Relaxed surfaces of ZnO3H4 (P1)

Miller indices refer to the conventional cell with roughly a = 6.3 Å, b = 5.9 Å, c = 6.3 Å, alpha = 104.2°, beta = 104.0°, gamma = 90.5°. A slab's termination, or an adsorbate's site, needn't be the most stable one. Unless it was free, the lattice is the bulk crystal's, which may come from another functional.

A (010) slab (24 H, 18 O and 6 Zn atoms), relaxed in PBEsol with the first 18 atoms held:
48
Lattice="6.299 0 0 -1.5203 6.1591 0 0 0 25.4931" pbc="T T F"
H 3.598 4.535 10.896
H -0.34 5.669 10.877
H 4.181 1.803 11.107
H -0.232 3.598 11.171
O 3.408 1.209 11.291
O -0.645 2.768 11.566
H 0.145 1.334 11.759
O 0.435 0.387 11.953
H 5.274 2.941 12.481
H 3.999 5.773 12.726
H 1.054 0.405 12.767
Zn 3.623 0.886 13.242
O 3.184 5.428 13.199
O 4.406 2.569 13.927
O 1.924 0.44 14.054
H 1.411 1.234 14.417
H 5.175 2.364 14.53
Zn 3.628 4.247 14.635
H 1.046 0.151 7.428
O -1.368 5.96 7.608
Zn 5.179 1.149 7.977
O 3.401 0.623 8.221
O -0.473 2.873 8.29
H 2.869 1.437 8.475
H 0.42 2.766 8.731
Zn 5.119 4.544 8.938
O 1.962 2.507 9.41
H 2.487 3.364 9.538
O 3.387 4.648 9.944
Zn 1.849 5.885 10.012
H 2.21 2.023 10.254
O 0.153 5 10.296
O 0.425 2.175 15.265
H 0.928 3.043 15.334
O 1.901 4.318 15.69
Zn 0.379 5.558 15.773
O 4.919 4.663 16.049
H 0.809 1.674 16.088
H 2.175 4.073 16.595
H 4.471 5.323 16.68
H 4.524 3.301 16.969
O 1.693 0.824 17.054
H 2.498 1.343 17.26
O 4.073 2.585 17.529
H 5.047 1.007 17.694
H 0.246 0.547 17.845
O 5.6 0.208 17.885
H 4.066 2.955 18.429

A (010) slab (24 H, 18 O and 6 Zn atoms), relaxed in PBEsol with the first 18 atoms held:
48
Lattice="6.299 0 0 -1.5203 6.1591 0 0 0 25.2414" pbc="T T F"
Zn 5.088 4.606 10.498
O 1.89 2.53 11.172
H 2.423 3.387 11.269
O 3.37 4.647 11.57
Zn 1.854 5.896 11.59
O 0.133 5.016 11.882
H 2.189 2.034 11.993
H 3.598 4.535 12.515
H -0.34 5.669 12.496
H 4.181 1.803 12.726
H -0.232 3.598 12.791
O 3.408 1.209 12.911
O -0.645 2.768 13.185
H 0.145 1.334 13.378
O 0.435 0.387 13.572
H 5.274 2.941 14.1
H 3.999 5.773 14.345
H 1.054 0.405 14.386
H 4.942 2.419 6.899
H 2.561 0.712 7.102
O 0.093 3.518 7.241
H 0.34 4.475 7.158
O 4.315 1.776 7.32
O 2.166 0.008 7.667
H 0.012 3.384 8.216
H 2.691 0.12 8.514
H -0.796 6.114 8.574
Zn 5.044 1.271 8.964
O 4.804 6.046 9.287
O 3.407 0.666 9.925
O -0.564 2.892 9.913
H 2.82 1.448 10.109
H 0.276 2.685 10.398
Zn 3.623 0.906 14.787
O 3.24 5.498 14.955
O 4.404 2.542 15.628
O 1.99 0.399 15.784
H 1.429 1.099 16.22
H 5.172 2.304 16.203
Zn 3.666 4.212 16.26
Zn 0.397 5.197 17.091
O 0.383 2.028 17.166
H 1.034 2.795 17.341
O 1.955 4.075 17.398
O 4.969 4.674 17.747
H 0.059 1.752 18.043
H 2.251 4.155 18.327
H 4.591 5.418 18.256

A (010) slab (24 H, 18 O and 6 Zn atoms), relaxed in PBEsol with the first 18 atoms held:
48
Lattice="6.299 0 0 -1.5203 6.1591 0 0 0 25.2414" pbc="T T F"
Zn 5.088 4.606 10.498
O 1.89 2.53 11.172
H 2.423 3.387 11.269
O 3.37 4.647 11.57
Zn 1.854 5.896 11.59
O 0.133 5.016 11.882
H 2.189 2.034 11.993
H 3.598 4.535 12.515
H -0.34 5.669 12.496
H 4.181 1.803 12.726
H -0.232 3.598 12.791
O 3.408 1.209 12.911
O -0.645 2.768 13.185
H 0.145 1.334 13.378
O 0.435 0.387 13.572
H 5.274 2.941 14.1
H 3.999 5.773 14.345
H 1.054 0.405 14.386
H 4.949 2.421 6.903
H 2.571 0.709 7.097
O 0.082 3.53 7.247
H 0.333 4.487 7.169
O 4.326 1.769 7.317
O 2.168 0.013 7.666
H 0.005 3.389 8.222
H 2.689 0.126 8.515
H -0.797 6.115 8.574
Zn 5.043 1.269 8.968
O 4.805 6.045 9.287
O 3.404 0.667 9.925
O -0.565 2.891 9.915
H 2.818 1.449 10.112
H 0.275 2.684 10.4
Zn 3.625 0.906 14.788
O 3.237 5.493 14.95
O 4.41 2.539 15.63
O 1.988 0.4 15.782
H 1.431 1.094 16.229
H 5.173 2.298 16.211
Zn 3.666 4.208 16.255
Zn 0.393 5.176 17.066
O 0.375 2.018 17.193
H 1.032 2.783 17.352
O 1.953 4.067 17.391
O 4.962 4.694 17.742
H 0.04 1.774 18.077
H 4.591 5.479 18.192
H 2.248 4.147 18.321

A (100) slab (24 H, 18 O and 6 Zn atoms), relaxed in PBEsol with the first 17 atoms held:
48
Lattice="5.9494 0 0 -1.5465 6.1062 0 0 0 25.3715" pbc="T T F"
H 1.01 4.508 10.458
H 0.776 2.393 10.643
O 0.025 1.894 11.087
H 5.591 0.195 11.231
O 3.637 5.405 11.399
O 1.035 6.033 11.45
H 2.002 5.886 11.68
H -0.063 2.422 11.949
H 2.048 0.218 12.254
Zn 4.412 4.798 13.117
O -0.081 3.394 13.225
H 0.785 3.849 13.172
O 0.994 0.327 13.613
O 3.061 3.998 14.207
H 1.665 0.009 14.302
Zn 0.236 1.911 14.473
H 2.383 4.667 14.521
H 0.914 5.299 6.93
O 0.027 4.92 7.078
Zn 0.265 0.135 7.486
O 0.977 1.855 7.522
H 1.792 1.651 8.08
O 3.069 5.501 8.055
Zn 0.248 3.456 8.304
H 3.961 0.098 8.377
O 2.942 1.094 9.069
H 3.57 1.905 9.153
O 4.524 3.071 9.297
Zn 3.25 4.453 9.73
O 1.41 3.799 9.889
H 2.723 0.771 9.999
H 4.964 2.653 10.113
O 1.3 5.642 15.155
H 3.466 0.315 15.3
O 4.537 1.53 15.523
Zn 3.228 2.915 15.801
O 1.375 2.243 16.064
H 1.093 5.197 16.119
H 4.932 1.184 16.366
H 1.008 3.054 16.575
H 0.826 1.122 16.98
O 0.976 4.451 17.289
O 3.399 4.037 17.443
H 3.907 4.88 17.353
O 0.206 0.471 17.504
H 2.372 4.312 17.567
H 0.304 4.834 17.875
H 0.068 0.887 18.371

A (001) slab (24 H, 18 O and 6 Zn atoms), relaxed in PBEsol with the first 19 atoms held:
48
Lattice="5.9494 0 0 -0.0021 6.344 0 0 0 25.3082" pbc="T T F"
O 3.633 4.909 10.449
H 2.378 1.701 10.505
H 1.998 4.755 10.984
O 1.031 5.014 11.07
H 4.04 5.293 11.276
H 1.112 0.252 11.528
O 1.286 1.24 11.631
H 0.497 4.307 11.551
H 0.114 2.271 11.855
O 5.393 3.018 11.993
H 1.92 1.371 12.421
O 4.424 5.852 12.887
H 5.177 0.061 13.261
H 3.379 0.653 13.366
O 2.95 1.546 13.572
H 4.335 5.148 13.611
Zn 4.634 2.575 13.74
O 5.815 1.155 14.446
O 4.318 4.151 14.869
O 5.788 4.36 6.807
H 0.657 4.825 7.096
H 4.801 5.601 7.251
H 5.701 3.68 7.523
O 4.473 0.138 7.629
Zn 0.064 0.915 8.353
O 1.396 5.93 8.571
O 5.876 2.683 8.982
Zn 3.248 6.342 9.09
H 0.797 2.937 9.349
H 1.063 5.435 9.37
O 3.06 1.829 9.78
Zn 4.384 3.103 10.309
Zn 1.706 1.519 15.066
H 5.447 0.81 15.317
H 5.16 4.31 15.341
O 1.558 3.228 15.985
O 2.156 0.038 16.307
Zn 2.92 4.522 16.298
H 0.985 3.079 16.791
H 0.475 0.041 16.901
O 5.473 0.32 16.986
H 2.693 0.425 17.022
H 4.87 5.781 17.405
H 5.598 1.648 17.668
O 4.094 4.812 17.779
O 5.801 2.62 18.003
H 4.647 4.01 17.953
H 0.232 2.528 18.891

A (1-10) slab (36 H, 27 O and 9 Zn atoms), relaxed in PBEsol with the first 40 atoms held:
72
Lattice="6.299 0 0 -2.9809 8.172 0 0 0 29.2191" pbc="T T F"
H -2.118 7.172 11.308
H 1.956 0.775 11.481
O 3.408 6.88 11.858
Zn 3.375 4.905 11.957
Zn 0.31 3.219 12.091
H 0.145 7.298 12.101
O 1.088 1.53 12.77
O -1.409 4.004 12.823
O 1.653 4.486 12.784
H 1.18 5.382 12.761
O 0.435 6.763 12.906
H 1.857 1.809 13.343
H 3.943 2.897 13.497
H 1.054 7.349 13.471
Zn -2.676 8.024 13.47
H -1.18 4.591 13.572
O 3.41 2.221 14.031
H -0.78 6.758 14
H 4.392 0.927 14.058
O 4.905 0.108 14.36
H 1.289 4.119 14.428
O -1.595 6.847 14.578
H 3.709 2.447 14.964
O 0.876 3.808 15.293
H -0.597 2.8 15.647
H 0.495 4.575 15.82
O 4.928 2.508 16.196
Zn 4.895 0.533 16.295
H 1.665 2.926 16.44
Zn -1.151 7.02 16.429
O 3.173 0.114 17.123
H 2.7 1.01 17.099
O -0.373 5.33 17.108
O 1.956 2.391 17.244
O 3.429 7.804 17.161
H 0.396 5.609 17.681
H 2.574 2.977 17.809
Zn -1.156 3.653 17.808
H 2.483 6.698 17.835
H 0.34 0.219 17.911
H -0.44 3.899 6.862
O -1.215 4.26 7.321
Zn -1.328 3.799 9.045
H 2.883 4.806 9.555
H 0.66 2.548 9.758
O 3.448 4.24 10.108
O -0.146 2.819 10.233
O 4.816 0.334 10.313
H 5.315 1.185 10.31
H 3.238 0.277 10.575
O 2.32 0.025 10.927
H 2.363 7.868 10.874
O 1.982 5.97 18.34
H 0.756 2.452 18.406
H 2.968 4.707 18.612
H -0.251 8.049 18.722
O 3.462 3.836 18.784
O -0.044 2.605 18.984
H 1.846 6.365 19.257
O -0.638 7.846 19.627
H 2.168 0.563 20.094
H 0.537 7.378 20.339
Zn 3.265 3.445 20.698
O 1.443 6.993 20.725
Zn 0.441 3.143 20.76
O 2.029 1.843 20.992
H 2.007 7.745 20.967
H 1.628 5.386 21.248
O 1.742 4.417 21.42
O 4.971 3.215 21.59
H 2.161 1.541 21.906
H -1.303 3.715 22.421
